Relaxed structures from a DFT study of cyclo[C(CHCH3)CHCHCHCH] adsorbed on Rh(211)

They can include metastable forms and reference structures, such as a clean host or a free molecule. Learned potentials proposed many of the starting structures, and made any amorphous part.

A slab (C7H8Rh72), relaxed in rev-vdW-DF2 with the first 36 atoms held:
87
Lattice="10.4379 0 0 -2.0876 10.227 0 0 0 25" pbc="T T F"
Rh 9.394 0.852 6
Rh 7.307 2.557 6
Rh 5.219 4.261 6
Rh 3.131 5.966 6
Rh 1.044 7.67 6
Rh -1.044 9.375 6
Rh 3.479 0 6.778
Rh 1.392 1.704 6.778
Rh -0.696 3.409 6.778
Rh 7.654 5.114 6.778
Rh 5.567 6.818 6.778
Rh 3.479 8.523 6.778
Rh 5.915 0.852 7.556
Rh 3.827 2.557 7.556
Rh 1.74 4.261 7.556
Rh -0.348 5.966 7.556
Rh 8.002 7.67 7.556
Rh 5.915 9.375 7.556
Rh 0 0 8.334
Rh 8.35 1.704 8.334
Rh 6.263 3.409 8.334
Rh 4.175 5.114 8.334
Rh 2.088 6.818 8.334
Rh 0 8.523 8.334
Rh 2.436 0.852 9.112
Rh 0.348 2.557 9.112
Rh 8.698 4.261 9.112
Rh 6.611 5.966 9.112
Rh 4.523 7.67 9.112
Rh 2.436 9.375 9.112
Rh 6.959 0 9.89
Rh 4.871 1.704 9.89
Rh 2.783 3.409 9.89
Rh 0.696 5.114 9.89
Rh -1.392 6.818 9.89
Rh 6.959 8.523 9.89
Rh 9.387 0.844 10.651
Rh 7.299 2.552 10.656
Rh 5.207 4.248 10.668
Rh 3.123 5.955 10.657
Rh 1.039 7.662 10.655
Rh -1.051 9.363 10.655
Rh 1.38 1.677 11.396
Rh 9.729 3.391 11.389
Rh 7.634 5.102 11.393
Rh 5.528 6.807 11.433
Rh 3.463 8.498 11.444
Rh 1.389 10.196 11.421
Rh 5.912 0.85 12.172
Rh 3.85 2.538 12.206
Rh 1.748 4.25 12.178
Rh -0.347 5.963 12.173
Rh 7.994 7.672 12.171
Rh 5.895 9.365 12.182
Rh 10.417 -0.001 13.033
Rh 8.349 1.716 13.023
Rh 6.27 3.405 13.049
Rh 4.174 5.102 13.034
Rh 2.075 6.803 13.01
Rh -0.013 8.52 13.034
Rh 2.386 0.856 13.677
Rh 0.325 2.55 13.692
Rh 8.692 4.251 13.692
Rh 6.609 5.954 13.7
Rh 2.402 9.355 13.766
Rh 4.515 7.634 13.862
Rh 7.02 0.044 14.408
Rh 2.729 3.37 14.415
Rh 0.65 5.068 14.414
Rh 9.024 6.769 14.412
Rh 6.988 8.469 14.411
Rh 4.799 1.647 14.5
H 2.249 6.393 15.929
C 2.227 9.278 15.904
C 4.13 7.499 15.99
H 1.387 8.605 16.096
C 3.616 8.849 16.069
H 3.696 5.385 16.174
C 4.252 0.484 16.273
C 3.241 6.358 16.421
H 5.147 7.416 16.406
C 4.409 10.025 16.418
C 5.585 0.933 16.545
H 3.349 0.94 16.68
H 5.346 9.952 16.978
H 5.849 1.849 17.073
H 3.077 6.394 17.514

A slab (C7H8Rh72), relaxed in rev-vdW-DF2 with the first 36 atoms held:
87
Lattice="10.4379 0 0 -2.0876 10.227 0 0 0 25" pbc="T T F"
Rh 9.394 0.852 6
Rh 7.307 2.557 6
Rh 5.219 4.261 6
Rh 3.131 5.966 6
Rh 1.044 7.67 6
Rh -1.044 9.375 6
Rh 3.479 0 6.778
Rh 1.392 1.704 6.778
Rh -0.696 3.409 6.778
Rh 7.654 5.114 6.778
Rh 5.567 6.818 6.778
Rh 3.479 8.523 6.778
Rh 5.915 0.852 7.556
Rh 3.827 2.557 7.556
Rh 1.74 4.261 7.556
Rh -0.348 5.966 7.556
Rh 8.002 7.67 7.556
Rh 5.915 9.375 7.556
Rh 0 0 8.334
Rh 8.35 1.704 8.334
Rh 6.263 3.409 8.334
Rh 4.175 5.114 8.334
Rh 2.088 6.818 8.334
Rh 0 8.523 8.334
Rh 2.436 0.852 9.112
Rh 0.348 2.557 9.112
Rh 8.698 4.261 9.112
Rh 6.611 5.966 9.112
Rh 4.523 7.67 9.112
Rh 2.436 9.375 9.112
Rh 6.959 0 9.89
Rh 4.871 1.704 9.89
Rh 2.783 3.409 9.89
Rh 0.696 5.114 9.89
Rh -1.392 6.818 9.89
Rh 6.959 8.523 9.89
Rh 9.387 0.84 10.661
Rh 7.295 2.544 10.653
Rh 5.207 4.254 10.658
Rh 3.123 5.957 10.658
Rh 1.037 7.657 10.659
Rh -1.056 9.361 10.661
Rh 1.378 1.686 11.39
Rh 9.726 3.388 11.391
Rh 7.628 5.099 11.4
Rh 5.535 6.809 11.431
Rh 3.481 8.485 11.435
Rh 1.381 10.2 11.396
Rh 5.922 0.835 12.178
Rh 3.832 2.551 12.184
Rh 1.738 4.262 12.177
Rh -0.357 5.97 12.177
Rh 7.984 7.683 12.19
Rh 5.913 9.373 12.199
Rh 10.427 0.001 13.045
Rh 8.357 1.707 13.026
Rh 6.269 3.4 13.032
Rh 4.166 5.104 13.029
Rh 2.076 6.812 13.036
Rh -0.012 8.527 13.039
Rh 2.416 0.844 13.694
Rh 0.337 2.55 13.693
Rh 8.698 4.245 13.693
Rh 6.628 5.925 13.676
Rh 2.389 9.38 13.678
Rh 4.483 7.638 13.897
Rh 4.804 1.694 14.408
Rh 2.734 3.365 14.415
Rh 0.661 5.067 14.416
Rh 9.045 6.756 14.408
Rh 6.915 0.066 14.469
Rh 6.958 8.462 14.489
C 4.929 6.982 15.981
C 4.047 8.107 16.023
H 4.615 5.943 16.086
H 2.971 8.049 16.195
C 6.289 7.45 16.309
C 4.848 9.308 16.366
C 6.241 8.866 16.524
C 6.429 0.404 16.556
H 5.342 0.472 16.715
H 7.054 6.782 16.706
H 8.293 1.471 16.881
H 6.84 2.483 16.944
H 6.994 9.448 17.056
C 7.243 1.494 17.203
H 7.215 1.396 18.304

A slab (C7H8Rh72), relaxed in rev-vdW-DF2 with the first 36 atoms held:
87
Lattice="10.4379 0 0 -2.0876 10.227 0 0 0 25" pbc="T T F"
Rh 9.394 0.852 6
Rh 7.307 2.557 6
Rh 5.219 4.261 6
Rh 3.131 5.966 6
Rh 1.044 7.67 6
Rh -1.044 9.375 6
Rh 3.479 0 6.778
Rh 1.392 1.704 6.778
Rh -0.696 3.409 6.778
Rh 7.654 5.114 6.778
Rh 5.567 6.818 6.778
Rh 3.479 8.523 6.778
Rh 5.915 0.852 7.556
Rh 3.827 2.557 7.556
Rh 1.74 4.261 7.556
Rh -0.348 5.966 7.556
Rh 8.002 7.67 7.556
Rh 5.915 9.375 7.556
Rh 0 0 8.334
Rh 8.35 1.704 8.334
Rh 6.263 3.409 8.334
Rh 4.175 5.114 8.334
Rh 2.088 6.818 8.334
Rh 0 8.523 8.334
Rh 2.436 0.852 9.112
Rh 0.348 2.557 9.112
Rh 8.698 4.261 9.112
Rh 6.611 5.966 9.112
Rh 4.523 7.67 9.112
Rh 2.436 9.375 9.112
Rh 6.959 0 9.89
Rh 4.871 1.704 9.89
Rh 2.783 3.409 9.89
Rh 0.696 5.114 9.89
Rh -1.392 6.818 9.89
Rh 6.959 8.523 9.89
Rh 9.381 0.839 10.67
Rh 7.298 2.546 10.658
Rh 5.214 4.252 10.656
Rh 3.124 5.954 10.654
Rh 1.037 7.662 10.652
Rh -1.051 9.369 10.656
Rh 1.372 1.692 11.392
Rh 9.703 3.398 11.431
Rh 7.635 5.09 11.432
Rh 5.563 6.788 11.416
Rh 3.467 8.494 11.396
Rh 1.378 10.208 11.39
Rh 5.923 0.84 12.178
Rh 3.828 2.553 12.172
Rh 1.732 4.263 12.171
Rh -0.371 5.957 12.188
Rh 8.002 7.667 12.176
Rh 5.939 9.354 12.21
Rh 8.346 1.689 13.042
Rh 6.249 3.39 13.018
Rh 4.161 5.11 13.03
Rh 2.067 6.816 13.033
Rh -0.002 8.533 13.026
Rh -2.08 10.219 13.047
Rh 2.432 0.84 13.693
Rh 0.35 2.538 13.692
Rh 6.577 5.945 13.744
Rh 4.474 7.674 13.678
Rh 2.416 9.368 13.693
Rh 8.692 4.224 13.836
Rh 4.836 1.657 14.414
Rh 2.767 3.358 14.41
Rh 0.725 5.057 14.414
Rh -1.33 6.848 14.422
Rh 4.817 10.195 14.419
Rh 6.888 8.459 14.5
H 7.407 3.28 15.91
C 8.237 4.003 15.931
C 6.415 5.837 15.866
H 5.571 5.167 16.055
C 7.793 5.373 16.051
C 6.375 7.265 16.256
C 8.603 6.526 16.438
H 9.725 2.526 16.458
H -0.134 4.197 16.624
C 7.716 7.678 16.553
H 5.481 7.727 16.677
C 9.419 3.541 16.751
H -0.9 6.446 16.996
H 7.993 8.59 17.08
H 9.171 3.531 17.829

A slab (C7H8Rh72), relaxed in rev-vdW-DF2 with the first 36 atoms held:
87
Lattice="10.4379 0 0 -2.0876 10.227 0 0 0 25" pbc="T T F"
Rh 9.394 0.852 6
Rh 7.307 2.557 6
Rh 5.219 4.261 6
Rh 3.131 5.966 6
Rh 1.044 7.67 6
Rh -1.044 9.375 6
Rh 3.479 0 6.778
Rh 1.392 1.704 6.778
Rh -0.696 3.409 6.778
Rh 7.654 5.114 6.778
Rh 5.567 6.818 6.778
Rh 3.479 8.523 6.778
Rh 5.915 0.852 7.556
Rh 3.827 2.557 7.556
Rh 1.74 4.261 7.556
Rh -0.348 5.966 7.556
Rh 8.002 7.67 7.556
Rh 5.915 9.375 7.556
Rh 0 0 8.334
Rh 8.35 1.704 8.334
Rh 6.263 3.409 8.334
Rh 4.175 5.114 8.334
Rh 2.088 6.818 8.334
Rh 0 8.523 8.334
Rh 2.436 0.852 9.112
Rh 0.348 2.557 9.112
Rh 8.698 4.261 9.112
Rh 6.611 5.966 9.112
Rh 4.523 7.67 9.112
Rh 2.436 9.375 9.112
Rh 6.959 0 9.89
Rh 4.871 1.704 9.89
Rh 2.783 3.409 9.89
Rh 0.696 5.114 9.89
Rh -1.392 6.818 9.89
Rh 6.959 8.523 9.89
Rh 9.389 0.845 10.656
Rh 7.294 2.544 10.658
Rh 5.207 4.252 10.658
Rh 3.127 5.956 10.653
Rh 1.036 7.658 10.654
Rh -1.054 9.362 10.655
Rh 1.382 1.689 11.387
Rh 9.728 3.394 11.386
Rh 7.627 5.098 11.398
Rh 5.534 6.809 11.441
Rh 3.479 8.488 11.44
Rh 1.383 10.198 11.399
Rh 5.934 0.837 12.191
Rh 3.833 2.549 12.175
Rh 1.739 4.261 12.174
Rh -0.356 5.969 12.173
Rh 7.986 7.683 12.186
Rh 5.908 9.369 12.193
Rh 0.007 0.013 13.028
Rh 8.362 1.712 13.031
Rh 6.266 3.399 13.036
Rh 4.169 5.098 13.032
Rh 2.074 6.809 13.002
Rh -0.011 8.524 13.035
Rh 2.423 0.843 13.693
Rh 0.338 2.546 13.689
Rh 8.695 4.246 13.691
Rh 6.62 5.936 13.689
Rh 2.406 9.382 13.692
Rh 4.445 7.592 13.95
Rh 4.811 1.687 14.407
Rh 2.74 3.36 14.412
Rh 0.66 5.059 14.419
Rh 9.037 6.755 14.401
Rh 6.97 8.496 14.443
Rh 6.933 0.01 14.461
H 1.875 6.252 15.975
C 3.922 6.951 16.006
H 4.359 5.947 16.091
H 2.023 8.014 16.175
C 4.819 8.032 16.187
C 2.489 7.053 16.442
C 6.286 7.928 16.357
C 4.466 9.455 16.392
C 6.809 9.258 16.496
C 5.688 10.197 16.507
H 6.76 7.012 16.711
H 3.495 9.775 16.772
H 7.861 0.995 16.869
H 7.804 9.514 16.861
H 2.418 6.915 17.537

A slab (C7H8Rh72), relaxed in rev-vdW-DF2 with the first 36 atoms held:
87
Lattice="10.4379 0 0 -2.0876 10.227 0 0 0 25" pbc="T T F"
Rh 9.394 0.852 6
Rh 7.307 2.557 6
Rh 5.219 4.261 6
Rh 3.131 5.966 6
Rh 1.044 7.67 6
Rh -1.044 9.375 6
Rh 3.479 0 6.778
Rh 1.392 1.704 6.778
Rh -0.696 3.409 6.778
Rh 7.654 5.114 6.778
Rh 5.567 6.818 6.778
Rh 3.479 8.523 6.778
Rh 5.915 0.852 7.556
Rh 3.827 2.557 7.556
Rh 1.74 4.261 7.556
Rh -0.348 5.966 7.556
Rh 8.002 7.67 7.556
Rh 5.915 9.375 7.556
Rh 0 0 8.334
Rh 8.35 1.704 8.334
Rh 6.263 3.409 8.334
Rh 4.175 5.114 8.334
Rh 2.088 6.818 8.334
Rh 0 8.523 8.334
Rh 2.436 0.852 9.112
Rh 0.348 2.557 9.112
Rh 8.698 4.261 9.112
Rh 6.611 5.966 9.112
Rh 4.523 7.67 9.112
Rh 2.436 9.375 9.112
Rh 6.959 0 9.89
Rh 4.871 1.704 9.89
Rh 2.783 3.409 9.89
Rh 0.696 5.114 9.89
Rh -1.392 6.818 9.89
Rh 6.959 8.523 9.89
Rh 9.38 0.841 10.655
Rh 7.292 2.545 10.651
Rh 5.21 4.25 10.659
Rh 3.123 5.95 10.651
Rh 1.037 7.654 10.653
Rh -1.053 9.364 10.652
Rh 1.384 1.68 11.414
Rh 9.724 3.387 11.402
Rh 7.634 5.094 11.403
Rh 5.55 6.794 11.403
Rh 3.463 8.499 11.401
Rh 1.375 10.211 11.409
Rh 5.916 0.852 12.174
Rh 3.805 2.53 12.187
Rh 1.742 4.264 12.172
Rh -0.36 5.973 12.189
Rh 7.995 7.666 12.185
Rh 5.925 9.363 12.195
Rh 10.427 0.007 12.99
Rh 8.344 1.713 13.036
Rh 6.255 3.402 13.044
Rh 4.168 5.107 13.043
Rh 2.098 6.818 13.038
Rh 0.011 8.518 12.988
Rh 0.34 2.56 13.687
Rh 8.692 4.269 13.702
Rh 6.592 5.945 13.694
Rh 4.532 7.668 13.704
Rh 2.433 9.373 13.691
Rh 2.371 0.784 13.865
Rh 4.846 1.66 14.418
Rh 2.755 3.372 14.42
Rh 0.677 5.075 14.401
Rh 4.829 10.201 14.407
Rh -1.373 6.836 14.473
Rh 6.966 8.543 14.493
C 1.88 0.276 15.963
C -1.101 9.377 16.024
C -0.686 7.985 16.178
C 7.895 9.422 16.246
H 0.821 10.21 16.23
H 0.476 1.933 16.271
H 0.354 7.72 16.377
H 9.452 0.114 16.492
C 8.601 7.199 16.55
H 2.18 2.336 16.597
C 7.439 8.094 16.571
C 1.422 1.535 16.678
H 8.635 6.251 17.086
H 6.516 7.863 17.104
H 1.269 1.341 17.758
